Relaxed structures: P63/mcm Zr5Si3(10-10) on Pmc21 InGaN2(010) [wurtzite (10-10)]

2 cells of Zr5Si3(10-10) on 5 of InGaN2(010), with [0001] along [001]; the film is strained by +4.6% and −1.8% in the plane and −0.9% along its normal. The learned potential PET-MAD placed the film on the substrate, for up to three pairs of terminations. DFT then relaxed up to 6 Å on each side of the interface, with the rest of the substrate held and the rest of the film rigid, and the same atoms of each slab alone.

The interface (40 Ga, 40 In, 80 N, 24 Si and 40 Zr atoms), relaxed in r2SCAN+rVV10:
224
Lattice="0 5.4497 0 -16.7056 0 0 0 0 50.4" pbc="T T F"
N -13.363 3.218 7.623
N -10.022 3.218 7.623
N -6.681 3.218 7.623
N -3.34 3.218 7.623
N 0.001 3.218 7.623
In -13.365 5.247 7.849
In -10.024 5.247 7.849
In -6.683 5.247 7.849
In -3.342 5.247 7.849
In -0.001 5.247 7.849
Ga -15.033 2.714 8.461
Ga -11.692 2.714 8.461
Ga -8.351 2.714 8.461
Ga -5.01 2.714 8.461
Ga -1.669 2.714 8.461
N -15.036 0.776 8.663
N -11.695 0.776 8.663
N -8.354 0.776 8.663
N -5.013 0.776 8.663
N -1.672 0.776 8.663
N -15.036 3.503 10.315
N -11.694 3.503 10.315
N -8.353 3.503 10.315
N -5.012 3.503 10.315
N -1.671 3.503 10.315
Ga -15.035 5.433 10.486
Ga -11.694 5.433 10.486
Ga -8.353 5.433 10.486
Ga -5.011 5.433 10.486
Ga -1.67 5.433 10.486
N -13.364 0.567 11.339
N -10.023 0.567 11.339
N -6.682 0.567 11.339
N -3.341 0.567 11.339
N 0 0.567 11.339
In -13.364 2.741 11.384
In -10.023 2.741 11.384
In -6.682 2.741 11.384
In -3.341 2.741 11.384
In 0 2.741 11.384
In -13.364 5.449 13.42
In -10.023 5.449 13.42
In -6.682 5.449 13.42
In -3.341 5.449 13.42
In 0 5.449 13.42
N -13.364 3.278 13.486
N -10.023 3.278 13.486
N -6.682 3.278 13.486
N -3.341 3.278 13.486
N 0 3.278 13.486
Ga -15.035 2.717 14.395
Ga -11.694 2.717 14.395
Ga -8.353 2.717 14.395
Ga -5.012 2.717 14.395
Ga -1.671 2.717 14.395
N -15.035 0.774 14.494
N -11.694 0.774 14.494
N -8.353 0.774 14.494
N -5.012 0.774 14.494
N -1.671 0.774 14.494
N -15.035 3.499 16.172
N -11.694 3.499 16.172
N -8.353 3.499 16.172
N -5.012 3.499 16.172
N -1.671 3.499 16.172
Ga -15.035 5.442 16.27
Ga -11.694 5.442 16.27
Ga -8.353 5.442 16.27
Ga -5.012 5.442 16.27
Ga -1.671 5.442 16.27
N -13.364 0.553 17.179
N -10.023 0.553 17.179
N -6.682 0.553 17.179
N -3.341 0.553 17.179
N 0 0.553 17.179
In -13.364 2.724 17.245
In -10.023 2.724 17.245
In -6.682 2.724 17.245
In -3.341 2.724 17.245
In 0 2.724 17.245
N -13.364 3.278 19.335
N -10.023 3.278 19.335
N -6.682 3.278 19.335
N -3.341 3.278 19.335
N 0 3.278 19.335
In -13.364 5.449 19.269
In -10.023 5.449 19.269
In -6.682 5.449 19.269
In -3.341 5.449 19.269
In 0 5.449 19.269
Ga -15.035 2.717 20.244
Ga -11.694 2.717 20.244
Ga -8.353 2.717 20.244
Ga -5.012 2.717 20.244
Ga -1.671 2.717 20.244
N -15.035 0.774 20.342
N -11.694 0.774 20.342
N -8.353 0.774 20.342
N -5.012 0.774 20.342
N -1.671 0.774 20.342
N -15.035 3.499 22.02
N -11.694 3.499 22.02
N -8.353 3.499 22.02
N -5.012 3.499 22.02
N -1.671 3.499 22.02
Ga -15.035 5.442 22.119
Ga -11.694 5.442 22.119
Ga -8.353 5.442 22.119
Ga -5.012 5.442 22.119
Ga -1.671 5.442 22.119
N -13.364 0.553 23.028
N -10.023 0.553 23.028
N -6.682 0.553 23.028
N -3.341 0.553 23.028
N 0 0.553 23.028
In -13.364 2.724 23.094
In -10.023 2.724 23.094
In -6.682 2.724 23.094
In -3.341 2.724 23.094
In 0 2.724 23.094
In -6.599 0.013 25.093
N -16.681 3.268 25.135
N -13.355 3.287 25.146
In -16.703 5.428 25.109
In -13.354 5.449 25.117
In -3.281 5.427 25.128
In -10.043 0.032 25.166
N -10.029 3.308 25.191
N -6.639 3.294 25.167
N -3.303 3.256 25.173
Ga -15.024 2.715 26.046
Ga -4.97 2.711 26.087
Ga -1.606 2.687 26.061
Ga -11.725 2.767 26.123
Ga -8.334 2.795 26.059
N -15.035 0.779 26.165
N -4.942 0.761 26.239
N -8.314 0.857 26.165
N -1.637 0.749 26.252
N -11.715 0.828 26.264
Ga -7.889 0.042 27.796
N -15.018 3.511 27.753
N -4.946 3.478 27.842
N -1.559 3.467 27.778
N -11.835 3.604 27.836
N -8.229 3.649 27.775
Ga -15.101 5.425 27.913
Ga -11.986 0.092 28.035
Ga -4.833 5.412 28.024
Ga -1.56 5.377 28.039
N -6.492 0.592 28.915
In -3.255 2.651 28.876
In -16.602 2.876 29.016
In -9.982 3.546 28.993
N -3.165 0.352 29.132
N -13.619 0.496 29.08
N -16.671 0.553 29.062
In -13.45 2.751 29.089
In -6.625 2.876 29.101
N -10.683 0.321 29.509
Zr -15.15 0.44 30.815
Zr -11.994 4.646 30.92
Zr -6.719 0.429 31.044
Zr -9.956 1.568 31.007
Zr -1.603 1.557 30.976
Zr -3.621 4.577 31.003
Zr -15.127 3.156 31.67
Zr -6.748 3.148 31.949
Si -0.993 4.39 31.926
Si -4.306 1.72 31.991
Si -12.586 1.776 32
Si -9.169 4.516 32.05
Si -0.057 1.711 33.366
Si -13.467 4.564 33.375
Si -8.407 1.631 33.455
Si -5.091 4.618 33.453
Zr -10.939 0.393 33.82
Zr -2.571 0.384 33.821
Zr -10.909 3.128 33.769
Zr -2.62 3.103 33.782
Zr -16.175 4.472 34.338
Zr -14.082 1.799 34.366
Zr -5.741 1.777 34.472
Zr -7.758 4.467 34.501
Si -11.891 1.755 36.097
Zr -8.928 1.752 36.096
Si -3.538 1.755 36.097
Zr -0.575 1.752 36.096
Zr -12.939 4.481 36.096
Si -9.979 4.481 36.096
Zr -4.586 4.481 36.096
Si -1.626 4.481 36.096
Zr -14.06 1.755 37.817
Zr -5.707 1.755 37.817
Zr -16.163 4.48 37.815
Zr -7.81 4.48 37.815
Zr -10.933 0.393 38.398
Zr -2.58 0.393 38.398
Zr -10.934 3.119 38.398
Zr -2.581 3.119 38.398
Si -8.403 1.755 38.749
Si -0.05 1.755 38.749
Si -13.466 4.481 38.751
Si -5.113 4.481 38.751
Si -12.56 1.753 40.311
Si -4.207 1.753 40.311
Si -9.312 4.481 40.313
Si -0.96 4.481 40.313
Zr -15.113 0.391 40.605
Zr -6.76 0.391 40.605
Zr -15.113 3.116 40.604
Zr -6.76 3.116 40.604
Zr -9.874 1.756 41.227
Zr -1.522 1.756 41.227
Zr -11.995 4.478 41.229
Zr -3.643 4.478 41.229
Si -16.089 1.756 42.858
Zr -13.291 1.756 42.88
Si -7.736 1.756 42.858
Zr -4.939 1.756 42.88
Si -14.138 4.478 42.851
Zr -8.581 4.481 42.883
Si -5.785 4.478 42.851
Zr -0.228 4.481 42.883

The strained slab of P63/mcm Zr5Si3(10-10) alone (24 Si and 40 Zr atoms), relaxed in r2SCAN+rVV10:
64
Lattice="0 5.4497 0 -16.7056 0 0 0 0 25.6" pbc="T T F"
Zr -9.689 1.757 6.966
Zr -1.337 1.757 6.966
Zr -12.019 4.482 6.966
Zr -3.666 4.482 6.966
Zr -15.031 0.394 7.381
Zr -6.678 0.394 7.381
Si -12.458 1.757 7.411
Si -4.105 1.757 7.412
Zr -15.03 3.119 7.381
Zr -6.678 3.119 7.381
Si -9.251 4.482 7.411
Si -0.898 4.482 7.411
Si -16.608 1.757 9.286
Si -8.256 1.757 9.286
Si -13.453 4.482 9.287
Si -5.1 4.482 9.287
Zr -10.854 0.395 9.554
Zr -2.501 0.395 9.554
Zr -10.854 3.119 9.555
Zr -2.501 3.119 9.555
Zr -13.931 1.757 10.118
Zr -5.579 1.757 10.118
Zr -16.13 4.481 10.117
Zr -7.777 4.481 10.117
Si -11.811 1.757 11.885
Zr -8.847 1.754 11.884
Si -3.458 1.757 11.885
Zr -0.494 1.754 11.884
Zr -12.858 4.482 11.884
Si -9.899 4.483 11.884
Zr -4.506 4.482 11.884
Si -1.546 4.483 11.884
Zr -13.979 1.757 13.604
Zr -5.626 1.757 13.604
Zr -16.082 4.482 13.603
Zr -7.729 4.482 13.603
Zr -10.852 0.395 14.185
Zr -2.5 0.395 14.185
Zr -10.854 3.121 14.186
Zr -2.501 3.121 14.186
Si -16.675 1.757 14.537
Si -8.322 1.757 14.537
Si -13.385 4.483 14.539
Si -5.032 4.483 14.539
Si -12.479 1.755 16.099
Si -4.127 1.755 16.099
Si -9.232 4.483 16.101
Si -0.879 4.483 16.101
Zr -15.032 0.393 16.392
Zr -6.679 0.393 16.392
Zr -15.032 3.118 16.392
Zr -6.679 3.118 16.392
Zr -9.794 1.758 17.015
Zr -1.441 1.758 17.015
Zr -11.915 4.48 17.017
Zr -3.562 4.48 17.017
Si -16.008 1.758 18.646
Si -7.655 1.758 18.646
Si -14.057 4.48 18.639
Si -5.704 4.48 18.639
Zr -13.211 1.758 18.668
Zr -4.858 1.758 18.668
Zr -8.5 4.483 18.671
Zr -0.147 4.483 18.671

The interface (40 Ga, 40 In, 80 N, 24 Si and 40 Zr atoms), relaxed in r2SCAN+rVV10:
224
Lattice="0 5.4497 0 -16.7056 0 0 0 0 50.4" pbc="T T F"
N -15.035 3.511 7.527
N -11.694 3.511 7.527
N -8.353 3.511 7.527
N -5.012 3.511 7.527
N -1.671 3.511 7.527
Ga -15.038 5.277 7.893
Ga -11.697 5.277 7.893
Ga -8.356 5.277 7.893
Ga -5.015 5.277 7.893
Ga -1.673 5.277 7.893
N -13.368 0.595 8.476
N -10.026 0.595 8.476
N -6.685 0.595 8.476
N -3.344 0.595 8.476
N -0.003 0.595 8.476
In -13.364 2.744 8.475
In -10.023 2.744 8.475
In -6.681 2.744 8.475
In -3.34 2.744 8.475
In 0.001 2.744 8.475
N -13.366 3.261 10.638
N -10.025 3.261 10.638
N -6.684 3.261 10.638
N -3.343 3.261 10.638
N -0.002 3.261 10.638
In -13.367 5.421 10.628
In -10.026 5.421 10.628
In -6.685 5.421 10.628
In -3.344 5.421 10.628
In -0.003 5.421 10.628
Ga -15.036 2.728 11.54
Ga -11.695 2.728 11.54
Ga -8.354 2.728 11.54
Ga -5.013 2.728 11.54
Ga -1.671 2.728 11.54
N -15.037 0.78 11.651
N -11.696 0.78 11.651
N -8.355 0.78 11.651
N -5.014 0.78 11.651
N -1.673 0.78 11.651
N -15.035 3.499 13.329
N -11.694 3.499 13.329
N -8.353 3.499 13.329
N -5.012 3.499 13.329
N -1.671 3.499 13.329
Ga -15.035 5.442 13.428
Ga -11.694 5.442 13.428
Ga -8.353 5.442 13.428
Ga -5.012 5.442 13.428
Ga -1.671 5.442 13.428
N -13.364 0.553 14.337
N -10.023 0.553 14.337
N -6.682 0.553 14.337
N -3.341 0.553 14.337
N 0 0.553 14.337
In -13.364 2.724 14.403
In -10.023 2.724 14.403
In -6.682 2.724 14.403
In -3.341 2.724 14.403
In 0 2.724 14.403
In -13.364 5.449 16.427
In -10.023 5.449 16.427
In -6.682 5.449 16.427
In -3.341 5.449 16.427
In 0 5.449 16.427
N -13.364 3.278 16.492
N -10.023 3.278 16.492
N -6.682 3.278 16.492
N -3.341 3.278 16.492
N 0 3.278 16.492
Ga -15.035 2.717 17.401
Ga -11.694 2.717 17.401
Ga -8.353 2.717 17.401
Ga -5.012 2.717 17.401
Ga -1.671 2.717 17.401
N -15.035 0.774 17.5
N -11.694 0.774 17.5
N -8.353 0.774 17.5
N -5.012 0.774 17.5
N -1.671 0.774 17.5
N -15.035 3.499 19.178
N -11.694 3.499 19.178
N -8.353 3.499 19.178
N -5.012 3.499 19.178
N -1.671 3.499 19.178
Ga -15.035 5.442 19.277
Ga -11.694 5.442 19.277
Ga -8.353 5.442 19.277
Ga -5.012 5.442 19.277
Ga -1.671 5.442 19.277
N -13.364 0.553 20.186
N -10.023 0.553 20.186
N -6.682 0.553 20.186
N -3.341 0.553 20.186
N 0 0.553 20.186
In -13.364 2.724 20.251
In -10.023 2.724 20.251
In -6.682 2.724 20.251
In -3.341 2.724 20.251
In 0 2.724 20.251
N -13.364 3.278 22.341
N -10.023 3.278 22.341
N -6.682 3.278 22.341
N -3.341 3.278 22.341
N 0 3.278 22.341
In -13.364 5.449 22.275
In -10.023 5.449 22.275
In -6.682 5.449 22.275
In -3.341 5.449 22.275
In 0 5.449 22.275
Ga -15.035 2.717 23.25
Ga -11.694 2.717 23.25
Ga -8.353 2.717 23.25
Ga -5.012 2.717 23.25
Ga -1.671 2.717 23.25
N -15.035 0.774 23.349
N -11.694 0.774 23.349
N -8.353 0.774 23.349
N -5.012 0.774 23.349
N -1.671 0.774 23.349
N -15.057 3.476 25.041
N -11.703 3.502 25.024
N -8.354 3.525 25.01
N -4.994 3.532 24.973
N -1.646 3.492 25.011
Ga -8.374 0.014 25.126
Ga -4.997 0.003 25.096
Ga -15.048 5.422 25.141
Ga -1.651 5.426 25.114
Ga -11.69 5.446 25.155
N -6.666 0.61 25.982
N -3.332 0.555 26.001
In -3.341 2.713 26.013
In -6.653 2.78 26.027
N -13.386 0.529 26.076
N -0.017 0.508 26.092
N -10.007 0.56 26.087
In -13.369 2.705 26.1
In -10.023 2.735 26.089
In -0.017 2.683 26.136
In -6.573 0.157 28.038
N -3.441 3.296 28.044
N -9.936 3.319 28.15
N -6.494 3.4 28.086
In -3.368 5.438 28.059
In -9.915 0.042 28.235
N -13.368 3.23 28.204
In -13.395 5.414 28.172
In -0.15 5.359 28.195
N -0.118 3.178 28.259
Ga -8.152 2.985 28.952
N -11.685 0.78 29.133
Ga -1.93 2.801 29.088
Ga -14.992 2.656 29.151
Ga -11.602 2.761 29.175
Ga -4.966 2.766 29.247
N -4.945 0.728 29.347
N -1.793 0.837 29.342
N -8.174 0.866 29.315
N -15.203 0.653 29.362
Zr -0.236 1.852 30.958
Zr -6.652 4.774 30.956
Zr -3.434 0.68 31.06
Zr -14.908 4.767 31.094
Zr -8.697 1.894 31.205
Zr -11.817 0.663 31.256
Zr -3.429 3.396 31.66
Zr -11.814 3.392 31.908
Si -6.025 2.045 32.044
Si -0.841 4.647 32.001
Si -14.236 1.976 32.085
Si -9.321 4.663 32.065
Si -1.786 1.961 33.407
Si -5.098 4.79 33.392
Si -13.437 4.837 33.534
Si -10.195 1.943 33.569
Zr -15.968 0.632 33.871
Zr -7.626 0.63 33.879
Zr -15.935 3.35 33.861
Zr -7.632 3.367 33.872
Zr -4.478 2.024 34.401
Zr -2.391 4.711 34.383
Zr -12.82 2.03 34.548
Zr -10.773 4.715 34.527
Si -15.019 2.001 36.161
Zr -9.626 2 36.161
Si -6.666 2.001 36.161
Zr -1.273 2 36.161
Zr -13.968 4.721 36.161
Si -8.578 4.724 36.162
Zr -5.615 4.721 36.161
Si -0.226 4.724 36.162
Zr -12.85 1.999 37.88
Zr -4.497 1.999 37.88
Zr -10.747 4.724 37.881
Zr -2.394 4.724 37.881
Zr -15.974 0.638 38.463
Zr -7.621 0.638 38.463
Zr -15.973 3.362 38.463
Zr -7.62 3.362 38.463
Si -10.153 2.001 38.816
Si -1.8 2.001 38.816
Si -13.443 4.724 38.814
Si -5.09 4.724 38.814
Si -14.352 2 40.378
Si -5.999 2 40.378
Si -9.247 4.722 40.376
Si -0.894 4.722 40.376
Zr -11.8 0.636 40.669
Zr -3.447 0.636 40.669
Zr -11.8 3.36 40.669
Zr -3.447 3.36 40.669
Zr -8.682 1.997 41.294
Zr -0.33 1.997 41.294
Zr -14.914 4.725 41.292
Zr -6.561 4.725 41.292
Zr -13.62 2.001 42.948
Si -10.825 1.998 42.916
Zr -5.268 2.001 42.948
Si -2.472 1.998 42.916
Si -12.776 4.725 42.923
Zr -9.979 4.725 42.945
Si -4.423 4.725 42.923
Zr -1.626 4.725 42.945

The interface (40 Ga, 40 In, 80 N, 24 Si and 40 Zr atoms), relaxed in r2SCAN+rVV10:
224
Lattice="0 5.4497 0 -16.7056 0 0 0 0 50.4" pbc="T T F"
N -13.363 3.218 7.572
N -10.022 3.218 7.572
N -6.681 3.218 7.572
N -3.34 3.218 7.572
N 0.001 3.218 7.572
In -13.365 5.247 7.798
In -10.024 5.247 7.798
In -6.683 5.247 7.798
In -3.342 5.247 7.798
In -0.001 5.247 7.798
Ga -15.033 2.714 8.41
Ga -11.692 2.714 8.41
Ga -8.351 2.714 8.41
Ga -5.01 2.714 8.41
Ga -1.669 2.714 8.41
N -15.036 0.776 8.612
N -11.695 0.776 8.612
N -8.354 0.776 8.612
N -5.013 0.776 8.612
N -1.672 0.776 8.612
N -15.036 3.503 10.263
N -11.694 3.503 10.263
N -8.353 3.503 10.263
N -5.012 3.503 10.263
N -1.671 3.503 10.263
Ga -15.035 5.433 10.435
Ga -11.694 5.433 10.435
Ga -8.353 5.433 10.435
Ga -5.011 5.433 10.435
Ga -1.67 5.433 10.435
N -13.364 0.567 11.287
N -10.023 0.567 11.287
N -6.682 0.567 11.287
N -3.341 0.567 11.287
N 0 0.567 11.287
In -13.364 2.741 11.333
In -10.023 2.741 11.333
In -6.682 2.741 11.333
In -3.341 2.741 11.333
In 0 2.741 11.333
N -13.364 3.278 13.435
N -10.023 3.278 13.435
N -6.682 3.278 13.435
N -3.341 3.278 13.435
N 0 3.278 13.435
In -13.364 5.449 13.369
In -10.023 5.449 13.369
In -6.682 5.449 13.369
In -3.341 5.449 13.369
In 0 5.449 13.369
Ga -15.035 2.717 14.344
Ga -11.694 2.717 14.344
Ga -8.353 2.717 14.344
Ga -5.012 2.717 14.344
Ga -1.671 2.717 14.344
N -15.035 0.774 14.443
N -11.694 0.774 14.443
N -8.353 0.774 14.443
N -5.012 0.774 14.443
N -1.671 0.774 14.443
N -15.035 3.499 16.12
N -11.694 3.499 16.12
N -8.353 3.499 16.12
N -5.012 3.499 16.12
N -1.671 3.499 16.12
Ga -15.035 5.442 16.219
Ga -11.694 5.442 16.219
Ga -8.353 5.442 16.219
Ga -5.012 5.442 16.219
Ga -1.671 5.442 16.219
N -13.364 0.553 17.128
N -10.023 0.553 17.128
N -6.682 0.553 17.128
N -3.341 0.553 17.128
N 0 0.553 17.128
In -13.364 2.724 17.194
In -10.023 2.724 17.194
In -6.682 2.724 17.194
In -3.341 2.724 17.194
In 0 2.724 17.194
In -13.364 5.449 19.218
In -10.023 5.449 19.218
In -6.682 5.449 19.218
In -3.341 5.449 19.218
In 0 5.449 19.218
N -13.364 3.278 19.284
N -10.023 3.278 19.284
N -6.682 3.278 19.284
N -3.341 3.278 19.284
N 0 3.278 19.284
Ga -15.035 2.717 20.192
Ga -11.694 2.717 20.192
Ga -8.353 2.717 20.192
Ga -5.012 2.717 20.192
Ga -1.671 2.717 20.192
N -15.035 0.774 20.291
N -11.694 0.774 20.291
N -8.353 0.774 20.291
N -5.012 0.774 20.291
N -1.671 0.774 20.291
N -15.035 3.499 21.969
N -11.694 3.499 21.969
N -8.353 3.499 21.969
N -5.012 3.499 21.969
N -1.671 3.499 21.969
Ga -15.035 5.442 22.068
Ga -11.694 5.442 22.068
Ga -8.353 5.442 22.068
Ga -5.012 5.442 22.068
Ga -1.671 5.442 22.068
N -13.364 0.553 22.976
N -10.023 0.553 22.976
N -6.682 0.553 22.976
N -3.341 0.553 22.976
N 0 0.553 22.976
In -13.364 2.724 23.042
In -10.023 2.724 23.042
In -6.682 2.724 23.042
In -3.341 2.724 23.042
In 0 2.724 23.042
In -16.68 0.003 25.069
In -13.327 0.015 25.105
In -10.024 0.017 25.115
In -6.697 0.015 25.082
In -3.326 0.004 25.07
N -16.682 3.286 25.094
N -13.321 3.292 25.094
N -10.019 3.287 25.137
N -6.694 3.297 25.101
N -3.37 3.288 25.089
Ga -1.681 2.723 25.926
Ga -14.988 2.738 25.973
Ga -8.331 2.75 26.024
Ga -5.036 2.734 25.994
N -5.012 0.797 26.135
N -1.644 0.791 26.143
Ga -11.7 2.744 26.052
N -15.014 0.802 26.167
N -8.351 0.81 26.234
N -11.671 0.796 26.288
N -1.724 3.53 27.632
N -14.98 3.545 27.683
N -5.053 3.544 27.729
N -11.737 3.53 27.799
N -8.295 3.562 27.767
Ga -15.051 0.006 27.945
Ga -4.961 0.019 27.905
Ga -1.647 5.44 27.938
Ga -8.31 0.036 28.014
Ga -11.697 5.445 28.081
In -0.022 2.756 28.625
N -3.309 0.538 28.85
In -10.008 2.771 28.762
In -3.383 2.759 28.758
N -16.7 0.44 29.021
N -13.418 0.577 29.02
N -6.592 0.593 28.968
In -6.627 2.917 29.039
In -13.44 2.881 29.067
N -9.885 0.511 29.247
Si -5.977 0.375 30.708
Si -13.979 0.378 30.78
Zr -3.185 0.461 30.989
Si -11.124 3.197 31.047
Si -2.469 3.232 31.028
Zr -16.651 4.545 30.995
Zr -8.544 4.455 31.083
Zr -8.553 1.716 31.159
Zr -16.668 1.762 31.228
Zr -11.353 0.444 31.39
Zr -5.288 3.142 31.812
Zr -13.619 3.153 31.984
Zr -14.767 0.428 33.406
Si -9.447 0.361 33.409
Zr -6.529 0.397 33.383
Si -1.079 0.357 33.385
Si -7.512 3.132 33.409
Zr -10.396 3.094 33.515
Zr -2.061 3.097 33.519
Si -15.878 3.193 33.462
Zr -11.661 0.389 35.092
Zr -3.302 0.391 35.093
Zr -5.366 3.123 35.148
Zr -13.716 3.131 35.191
Zr -8.506 1.758 35.726
Zr -0.154 1.758 35.726
Zr -8.505 4.483 35.727
Zr -0.153 4.483 35.727
Si -14.315 0.399 36.094
Si -5.962 0.399 36.094
Si -11.053 3.123 36.094
Si -2.7 3.123 36.094
Si -10.14 0.396 37.617
Si -1.787 0.396 37.617
Si -15.229 3.123 37.617
Si -6.876 3.123 37.617
Zr -12.684 1.759 37.987
Zr -4.331 1.759 37.987
Zr -12.684 4.484 37.988
Zr -4.331 4.484 37.988
Zr -15.818 0.396 38.562
Zr -7.465 0.396 38.562
Zr -9.552 3.12 38.56
Zr -1.199 3.12 38.56
Si -13.687 0.396 40.297
Zr -10.682 0.395 40.251
Si -5.334 0.396 40.297
Zr -2.33 0.395 40.251
Zr -14.684 3.12 40.251
Si -11.68 3.121 40.296
Zr -6.332 3.12 40.251
Si -3.327 3.121 40.296
Zr -15.807 0.395 42.059
Zr -7.454 0.395 42.059
Zr -9.56 3.125 42.052
Zr -1.207 3.125 42.052
Zr -12.685 1.76 42.523
Zr -4.332 1.76 42.523
Zr -12.684 4.486 42.524
Zr -4.331 4.486 42.524
Si -10.143 0.398 42.883
Si -1.791 0.398 42.883
Si -15.224 3.12 42.885
Si -6.871 3.12 42.885

The strained slab of P63/mcm Zr5Si3(10-10) alone (24 Si and 40 Zr atoms), relaxed in r2SCAN+rVV10:
64
Lattice="0 5.4497 0 -16.7056 0 0 0 0 25.6" pbc="T T F"
Si -14.294 0.389 6.766
Si -5.941 0.389 6.766
Si -11.003 3.114 6.766
Si -2.65 3.114 6.766
Zr -8.472 1.752 7.132
Zr -0.119 1.752 7.132
Zr -8.472 4.476 7.13
Zr -0.119 4.476 7.13
Zr -11.618 0.389 7.609
Zr -3.265 0.389 7.609
Zr -13.679 3.114 7.61
Zr -5.326 3.114 7.61
Zr -14.892 0.389 9.399
Si -9.475 0.388 9.365
Zr -6.539 0.389 9.399
Si -1.122 0.388 9.365
Si -15.822 3.114 9.365
Zr -10.405 3.114 9.399
Si -7.469 3.114 9.365
Zr -2.052 3.114 9.399
Zr -11.629 0.39 11.09
Zr -3.276 0.39 11.09
Zr -13.668 3.115 11.09
Zr -5.316 3.115 11.09
Zr -8.472 1.751 11.67
Zr -0.119 1.751 11.67
Zr -8.471 4.476 11.671
Zr -0.118 4.476 11.671
Si -14.28 0.392 12.038
Si -5.927 0.392 12.038
Si -11.018 3.116 12.038
Si -2.665 3.116 12.038
Si -10.105 0.388 13.561
Si -1.752 0.388 13.561
Si -15.194 3.116 13.561
Si -6.841 3.116 13.561
Zr -12.649 1.752 13.931
Zr -4.296 1.752 13.931
Zr -12.649 4.476 13.931
Zr -4.296 4.476 13.931
Zr -15.783 0.388 14.506
Zr -7.43 0.388 14.506
Zr -9.517 3.112 14.504
Zr -1.164 3.112 14.504
Si -13.652 0.389 16.241
Zr -10.647 0.387 16.195
Si -5.299 0.389 16.241
Zr -2.295 0.387 16.195
Zr -14.65 3.112 16.195
Si -11.645 3.114 16.24
Zr -6.297 3.112 16.195
Si -3.292 3.114 16.24
Zr -15.772 0.387 18.002
Zr -7.42 0.387 18.002
Zr -9.525 3.117 17.996
Zr -1.172 3.117 17.996
Zr -12.65 1.752 18.467
Zr -4.297 1.752 18.467
Zr -12.649 4.478 18.468
Zr -4.296 4.478 18.468
Si -10.108 0.391 18.827
Si -1.756 0.391 18.827
Si -15.189 3.113 18.829
Si -6.836 3.113 18.829
